Relaxed structures from a DFT study of SiI adsorbed on Si-terminated NiSi2(111)

They can include metastable forms and reference structures, such as a clean host or a free molecule. Learned potentials proposed many of the starting structures, and made any amorphous part.

A slab (INi36Si73), relaxed in rev-vdW-DF2 with the first 54 atoms held:
110
Lattice="11.5344 0 0 -5.7672 9.9891 0 0 0 27.5" pbc="T T F"
Si 0 2.22 6
Si 3.845 2.22 6
Si 7.69 2.22 6
Si -1.922 5.55 6
Si 1.922 5.55 6
Si 5.767 5.55 6
Si -3.845 8.879 6
Si 0 8.879 6
Si 3.845 8.879 6
Ni 1.922 1.11 6.785
Ni 5.767 1.11 6.785
Ni 9.612 1.11 6.785
Ni 0 4.44 6.785
Ni 3.845 4.44 6.785
Ni 7.69 4.44 6.785
Ni -1.922 7.769 6.785
Ni 1.922 7.769 6.785
Ni 5.767 7.769 6.785
Si 0 0 7.57
Si 3.845 0 7.57
Si 7.69 0 7.57
Si -1.922 3.33 7.57
Si 1.922 3.33 7.57
Si 5.767 3.33 7.57
Si -3.845 6.659 7.57
Si 0 6.659 7.57
Si 3.845 6.659 7.57
Si 1.922 1.11 9.139
Si 5.767 1.11 9.139
Si 9.612 1.11 9.139
Si 0 4.44 9.139
Si 3.845 4.44 9.139
Si 7.69 4.44 9.139
Si -1.922 7.769 9.139
Si 1.922 7.769 9.139
Si 5.767 7.769 9.139
Ni 0 0 9.924
Ni 3.845 0 9.924
Ni 7.69 0 9.924
Ni -1.922 3.33 9.924
Ni 1.922 3.33 9.924
Ni 5.767 3.33 9.924
Ni -3.845 6.659 9.924
Ni 0 6.659 9.924
Ni 3.845 6.659 9.924
Si 0 2.22 10.709
Si 3.845 2.22 10.709
Si 7.69 2.22 10.709
Si -1.922 5.55 10.709
Si 1.922 5.55 10.709
Si 5.767 5.55 10.709
Si -3.845 8.879 10.709
Si 0 8.879 10.709
Si 3.845 8.879 10.709
Si -1.888 3.309 12.277
Si 1.957 3.312 12.276
Si 5.799 3.31 12.275
Si -3.812 6.642 12.275
Si 0.033 6.649 12.274
Si 3.874 6.643 12.275
Si -5.735 9.968 12.276
Si -1.891 9.971 12.271
Si 1.948 9.966 12.274
Ni 0.039 2.197 13.053
Ni 3.883 2.197 13.059
Ni 7.72 2.19 13.051
Ni -1.881 5.538 13.051
Ni 1.953 5.533 13.068
Ni 5.794 5.534 13.057
Ni -3.806 8.858 13.059
Ni 0.028 8.863 13.086
Ni 3.875 8.861 13.067
Si 7.73 4.416 13.813
Si 1.963 1.087 13.856
Si 5.802 1.093 13.879
Si 9.649 1.094 13.854
Si 0.032 4.416 13.855
Si 3.878 4.416 13.852
Si -1.89 7.747 13.88
Si 1.955 7.75 13.868
Si 5.804 7.753 13.852
Si 0.066 2.182 15.437
Si 3.876 2.177 15.442
Si 7.723 2.176 15.437
Si -1.868 5.543 15.437
Si 5.821 5.519 15.433
Si -3.792 8.874 15.442
Si 1.983 5.519 15.451
Si 3.902 8.842 15.45
Si 0.044 8.854 15.475
Ni 7.761 4.399 16.082
Ni 1.963 1.086 16.171
Ni 5.811 1.088 16.203
Ni 9.664 1.083 16.158
Ni 0.049 4.408 16.159
Ni 3.905 4.397 16.153
Ni -1.881 7.742 16.203
Ni 1.977 7.738 16.173
Ni 5.834 7.738 16.153
Si -1.869 3.297 16.875
Si 1.98 3.31 16.899
Si 0.049 6.623 16.905
Si 3.913 6.62 16.913
Si -5.721 9.949 16.899
Si -1.885 9.967 16.921
Si 1.979 9.966 16.906
Si 5.835 3.305 16.973
Si -3.789 6.613 16.973
Si 7.073 4.797 18.448
I 9.184 3.559 19.608

A slab (INi36Si73), relaxed in rev-vdW-DF2 with the first 54 atoms held:
110
Lattice="11.5344 0 0 -5.7672 9.9891 0 0 0 27.5" pbc="T T F"
Si 0 2.22 6
Si 3.845 2.22 6
Si 7.69 2.22 6
Si -1.922 5.55 6
Si 1.922 5.55 6
Si 5.767 5.55 6
Si -3.845 8.879 6
Si 0 8.879 6
Si 3.845 8.879 6
Ni 1.922 1.11 6.785
Ni 5.767 1.11 6.785
Ni 9.612 1.11 6.785
Ni 0 4.44 6.785
Ni 3.845 4.44 6.785
Ni 7.69 4.44 6.785
Ni -1.922 7.769 6.785
Ni 1.922 7.769 6.785
Ni 5.767 7.769 6.785
Si 0 0 7.57
Si 3.845 0 7.57
Si 7.69 0 7.57
Si -1.922 3.33 7.57
Si 1.922 3.33 7.57
Si 5.767 3.33 7.57
Si -3.845 6.659 7.57
Si 0 6.659 7.57
Si 3.845 6.659 7.57
Si 1.922 1.11 9.139
Si 5.767 1.11 9.139
Si 9.612 1.11 9.139
Si 0 4.44 9.139
Si 3.845 4.44 9.139
Si 7.69 4.44 9.139
Si -1.922 7.769 9.139
Si 1.922 7.769 9.139
Si 5.767 7.769 9.139
Ni 0 0 9.924
Ni 3.845 0 9.924
Ni 7.69 0 9.924
Ni -1.922 3.33 9.924
Ni 1.922 3.33 9.924
Ni 5.767 3.33 9.924
Ni -3.845 6.659 9.924
Ni 0 6.659 9.924
Ni 3.845 6.659 9.924
Si 0 2.22 10.709
Si 3.845 2.22 10.709
Si 7.69 2.22 10.709
Si -1.922 5.55 10.709
Si 1.922 5.55 10.709
Si 5.767 5.55 10.709
Si -3.845 8.879 10.709
Si 0 8.879 10.709
Si 3.845 8.879 10.709
Si -1.89 3.309 12.281
Si 1.939 3.303 12.271
Si 5.814 3.303 12.272
Si -3.799 6.651 12.275
Si 0.015 6.651 12.272
Si 3.876 6.658 12.271
Si -5.736 9.971 12.28
Si -1.893 9.953 12.275
Si 1.956 9.972 12.281
Ni 3.878 2.169 13.04
Ni 1.927 5.547 13.037
Ni 5.828 5.546 13.041
Ni 0.033 2.199 13.065
Ni 7.725 2.199 13.065
Ni -1.889 5.529 13.079
Ni -3.813 8.861 13.082
Ni 0.035 8.861 13.079
Ni 3.88 8.861 13.065
Si 3.876 4.421 13.612
Si 1.956 1.087 13.88
Si 5.808 1.089 13.875
Si 9.649 1.089 13.875
Si 0.033 4.416 13.877
Si 7.728 4.415 13.875
Si -1.888 7.749 13.882
Si 1.96 7.753 13.877
Si 5.803 7.752 13.879
Si 3.9 2.164 15.43
Si 1.961 5.527 15.426
Si 5.843 5.53 15.43
Si 0.043 2.18 15.46
Si 7.756 2.182 15.461
Si -1.868 5.511 15.471
Si -3.797 8.852 15.473
Si 0.061 8.852 15.472
Si 3.901 8.862 15.46
Ni 3.902 4.407 15.791
Ni 1.977 1.091 16.192
Ni 5.824 1.091 16.189
Ni 9.667 1.078 16.182
Ni 0.067 4.399 16.191
Ni 7.735 4.4 16.188
Ni -1.866 7.737 16.186
Ni 1.991 7.732 16.191
Ni 5.811 7.732 16.192
Si -1.867 3.301 16.919
Si -3.799 6.622 16.924
Si 0.065 6.622 16.92
Si -5.713 9.958 16.923
Si -1.867 9.968 16.924
Si 1.975 9.956 16.919
Si 2.061 3.346 16.982
Si 5.738 3.347 16.982
Si 3.9 6.531 16.982
Si 3.897 4.409 18.204
I 3.903 4.412 20.692
